Relaxed structures from a DFT study of the reaction InCl(g) → InCl* (adsorption of a growth species) on H-covered GaP(001)-2×2; one H on each dimer

They can include metastable forms, forms that only their symmetry keeps from distorting, and reference structures, such as a clean host or a free molecule. Many lattices were held, and may come from another functional. Learned potentials proposed many of the starting structures, and made any amorphous part.

A slab (1 Cl, 24 Ga, 16 H, 1 In and 32 P atoms), relaxed in r2SCAN+rVV10 with the first 28 atoms held:
74
Lattice="10.8736 0 0 0 10.8736 0 0 0 25" pbc="T T F"
H 0.59 0.59 6
H 6.027 0.59 6
H 2.128 2.128 6
H 7.565 2.128 6
H 4.846 4.846 6
H 10.283 4.846 6
H 0.59 6.027 6
H 6.027 6.027 6
H 2.128 7.565 6
H 7.565 7.565 6
H 4.846 10.283 6
H 10.283 10.283 6
P 1.359 1.359 6.929
P 6.796 1.359 6.929
P 4.078 4.078 6.929
P 9.514 4.078 6.929
P 1.359 6.796 6.929
P 6.796 6.796 6.929
P 4.078 9.514 6.929
P 9.514 9.514 6.929
Ga 2.718 0 8.288
Ga 8.155 0 8.288
Ga 0 2.718 8.288
Ga 5.437 2.718 8.288
Ga 2.718 5.437 8.288
Ga 8.155 5.437 8.288
Ga 0 8.155 8.288
Ga 5.437 8.155 8.288
P 6.865 4.031 9.641
P 1.352 4.11 9.64
P 9.549 6.788 9.648
P 1.428 9.469 9.642
P 6.791 9.546 9.644
P 4.113 1.35 9.65
P 9.463 1.434 9.651
P 4.031 6.868 9.654
Ga 0.031 0.029 10.845
Ga 2.77 2.776 10.897
Ga 5.473 5.464 10.854
Ga 8.2 8.202 10.903
Ga 5.475 0.023 11.118
Ga 0.027 5.449 11.115
Ga 8.21 2.794 11.164
Ga 2.764 8.222 11.163
P 1.383 1.403 12.146
P 4.127 4.125 12.175
P 6.847 6.806 12.162
P 9.567 9.557 12.172
P 6.827 1.412 12.571
P 9.555 4.136 12.602
P 1.387 6.824 12.562
P 4.132 9.562 12.591
Ga 2.706 0.267 13.701
Ga 0.113 2.592 13.735
Ga 5.271 2.836 13.748
Ga 2.964 5.426 13.723
Ga 5.537 7.964 13.712
Ga 10.684 8.218 13.727
Ga 8.359 10.831 13.702
Ga 8.13 5.671 13.797
P 7.449 8.924 14.836
P 0.812 10.129 14.816
P 2.044 3.488 14.851
P 6.182 4.764 14.887
P 10.118 0.826 15.065
P 3.599 1.909 15.152
P 4.609 6.337 15.155
P 9.022 7.37 15.186
H 1.709 3.834 16.18
H 6.503 4.447 16.223
H 7.101 9.281 16.159
H 1.121 9.846 16.169
Cl 9.391 3.947 16.329
In 10.289 1.973 17.688

A slab (1 Cl, 24 Ga, 16 H, 1 In and 32 P atoms), relaxed in r2SCAN+rVV10 with the first 28 atoms held:
74
Lattice="10.8736 0 0 0 10.8736 0 0 0 25" pbc="T T F"
H 0.59 0.59 6
H 6.027 0.59 6
H 2.128 2.128 6
H 7.565 2.128 6
H 4.846 4.846 6
H 10.283 4.846 6
H 0.59 6.027 6
H 6.027 6.027 6
H 2.128 7.565 6
H 7.565 7.565 6
H 4.846 10.283 6
H 10.283 10.283 6
P 1.359 1.359 6.929
P 6.796 1.359 6.929
P 4.078 4.078 6.929
P 9.514 4.078 6.929
P 1.359 6.796 6.929
P 6.796 6.796 6.929
P 4.078 9.514 6.929
P 9.514 9.514 6.929
Ga 2.718 0 8.288
Ga 8.155 0 8.288
Ga 0 2.718 8.288
Ga 5.437 2.718 8.288
Ga 2.718 5.437 8.288
Ga 8.155 5.437 8.288
Ga 0 8.155 8.288
Ga 5.437 8.155 8.288
P 4.113 1.352 9.648
P 6.867 4.029 9.643
P 1.351 4.112 9.644
P 9.552 6.785 9.649
P 1.43 9.465 9.64
P 6.79 9.548 9.643
P 9.463 1.434 9.651
P 4.028 6.869 9.652
Ga 0.028 0.021 10.84
Ga 5.464 5.457 10.845
Ga 2.767 2.773 10.897
Ga 8.211 8.211 10.895
Ga 5.476 0.029 11.118
Ga 0.032 5.456 11.126
Ga 8.206 2.787 11.171
Ga 2.767 8.221 11.165
P 1.387 1.387 12.134
P 6.838 6.819 12.135
P 4.13 4.118 12.177
P 9.566 9.561 12.174
P 6.833 1.399 12.578
P 9.563 4.126 12.611
P 1.39 6.835 12.575
P 4.119 9.577 12.589
Ga 2.686 0.27 13.727
Ga 0.114 2.534 13.726
Ga 5.261 2.807 13.747
Ga 2.939 5.397 13.715
Ga 8.123 5.695 13.741
Ga 5.567 8.021 13.679
Ga 10.705 8.259 13.742
Ga 8.417 10.868 13.729
P 7.474 8.933 14.835
P 2.033 3.468 14.857
P 6.208 4.737 14.871
P 0.772 10.188 14.858
P 4.654 6.337 15.066
P 10.077 0.888 15.162
P 3.601 1.902 15.165
P 9.031 7.358 15.158
H 1.695 3.78 16.194
H 6.469 4.458 16.233
H 7.113 9.262 16.162
H 1.111 9.869 16.194
In 2.969 6.627 17.409
Cl 3.942 4.45 18.053

A slab (1 Cl, 24 Ga, 16 H, 1 In and 32 P atoms), relaxed in r2SCAN+rVV10 with the first 28 atoms held:
74
Lattice="10.8736 0 0 0 10.8736 0 0 0 25" pbc="T T F"
H 0.59 0.59 6
H 6.027 0.59 6
H 2.128 2.128 6
H 7.565 2.128 6
H 4.846 4.846 6
H 10.283 4.846 6
H 0.59 6.027 6
H 6.027 6.027 6
H 2.128 7.565 6
H 7.565 7.565 6
H 4.846 10.283 6
H 10.283 10.283 6
P 1.359 1.359 6.929
P 6.796 1.359 6.929
P 4.078 4.078 6.929
P 9.514 4.078 6.929
P 1.359 6.796 6.929
P 6.796 6.796 6.929
P 4.078 9.514 6.929
P 9.514 9.514 6.929
Ga 2.718 0 8.288
Ga 8.155 0 8.288
Ga 0 2.718 8.288
Ga 5.437 2.718 8.288
Ga 2.718 5.437 8.288
Ga 8.155 5.437 8.288
Ga 0 8.155 8.288
Ga 5.437 8.155 8.288
P 4.114 1.348 9.648
P 6.868 4.029 9.643
P 1.351 4.111 9.642
P 9.55 6.786 9.649
P 1.43 9.467 9.641
P 6.789 9.548 9.642
P 9.465 1.433 9.652
P 4.029 6.869 9.652
Ga 0.028 0.021 10.845
Ga 5.467 5.458 10.843
Ga 2.767 2.771 10.893
Ga 8.207 8.213 10.896
Ga 5.476 0.024 11.122
Ga 0.03 5.454 11.121
Ga 8.205 2.784 11.17
Ga 2.769 8.223 11.164
P 1.39 1.389 12.14
P 6.834 6.822 12.137
P 4.131 4.114 12.169
P 9.562 9.562 12.176
P 6.833 1.395 12.579
P 9.563 4.124 12.607
P 1.387 6.837 12.565
P 4.121 9.573 12.599
Ga 2.684 0.265 13.733
Ga 0.103 2.53 13.728
Ga 5.268 2.814 13.742
Ga 2.937 5.398 13.696
Ga 8.127 5.694 13.734
Ga 5.566 8.01 13.698
Ga 10.701 8.256 13.737
Ga 8.411 10.86 13.737
P 2.028 3.482 14.847
P 7.478 8.92 14.848
P 6.222 4.732 14.862
P 0.771 10.183 14.859
P 4.647 6.304 15.06
P 10.075 0.882 15.167
P 3.598 1.916 15.161
P 9.039 7.348 15.158
H 1.687 3.82 16.178
H 6.492 4.493 16.234
H 7.117 9.231 16.18
H 1.111 9.858 16.193
In 3.768 6.849 17.835
Cl 5.702 5.471 18.5

A slab (1 Cl, 24 Ga, 16 H, 1 In and 32 P atoms), relaxed in r2SCAN+rVV10 with the first 28 atoms held:
74
Lattice="10.8736 0 0 0 10.8736 0 0 0 25" pbc="T T F"
H 0.59 0.59 6
H 6.027 0.59 6
H 2.128 2.128 6
H 7.565 2.128 6
H 4.846 4.846 6
H 10.283 4.846 6
H 0.59 6.027 6
H 6.027 6.027 6
H 2.128 7.565 6
H 7.565 7.565 6
H 4.846 10.283 6
H 10.283 10.283 6
P 1.359 1.359 6.929
P 6.796 1.359 6.929
P 4.078 4.078 6.929
P 9.514 4.078 6.929
P 1.359 6.796 6.929
P 6.796 6.796 6.929
P 4.078 9.514 6.929
P 9.514 9.514 6.929
Ga 2.718 0 8.288
Ga 8.155 0 8.288
Ga 0 2.718 8.288
Ga 5.437 2.718 8.288
Ga 2.718 5.437 8.288
Ga 8.155 5.437 8.288
Ga 0 8.155 8.288
Ga 5.437 8.155 8.288
P 9.468 1.432 9.649
P 6.867 4.03 9.643
P 1.352 4.111 9.644
P 4.027 6.871 9.647
P 1.431 9.466 9.643
P 6.791 9.545 9.642
P 4.114 1.349 9.653
P 9.552 6.785 9.653
Ga 0.028 0.02 10.845
Ga 5.466 5.465 10.84
Ga 2.769 2.774 10.9
Ga 8.207 8.211 10.901
Ga 5.475 0.017 11.122
Ga 0.039 5.457 11.128
Ga 8.213 2.786 11.161
Ga 2.769 8.218 11.165
P 1.386 1.392 12.145
P 6.827 6.826 12.143
P 4.12 4.138 12.171
P 9.564 9.56 12.176
P 6.85 1.389 12.563
P 9.566 4.123 12.606
P 1.399 6.835 12.579
P 4.133 9.551 12.602
Ga 2.669 0.223 13.707
Ga 0.098 2.528 13.738
Ga 5.315 2.842 13.688
Ga 2.973 5.428 13.745
Ga 8.137 5.701 13.725
Ga 5.554 7.972 13.74
Ga 10.71 8.258 13.737
Ga 8.417 10.855 13.742
P 2.015 3.497 14.858
P 6.217 4.754 14.853
P 7.477 8.917 14.853
P 0.763 10.183 14.871
P 3.61 1.939 15.051
P 10.07 0.884 15.176
P 4.643 6.319 15.172
P 9.046 7.347 15.153
H 1.721 3.754 16.218
H 6.548 4.401 16.182
H 7.135 9.235 16.187
H 1.105 9.888 16.21
In 4.316 0.242 17.27
Cl 2.088 0.722 18.194
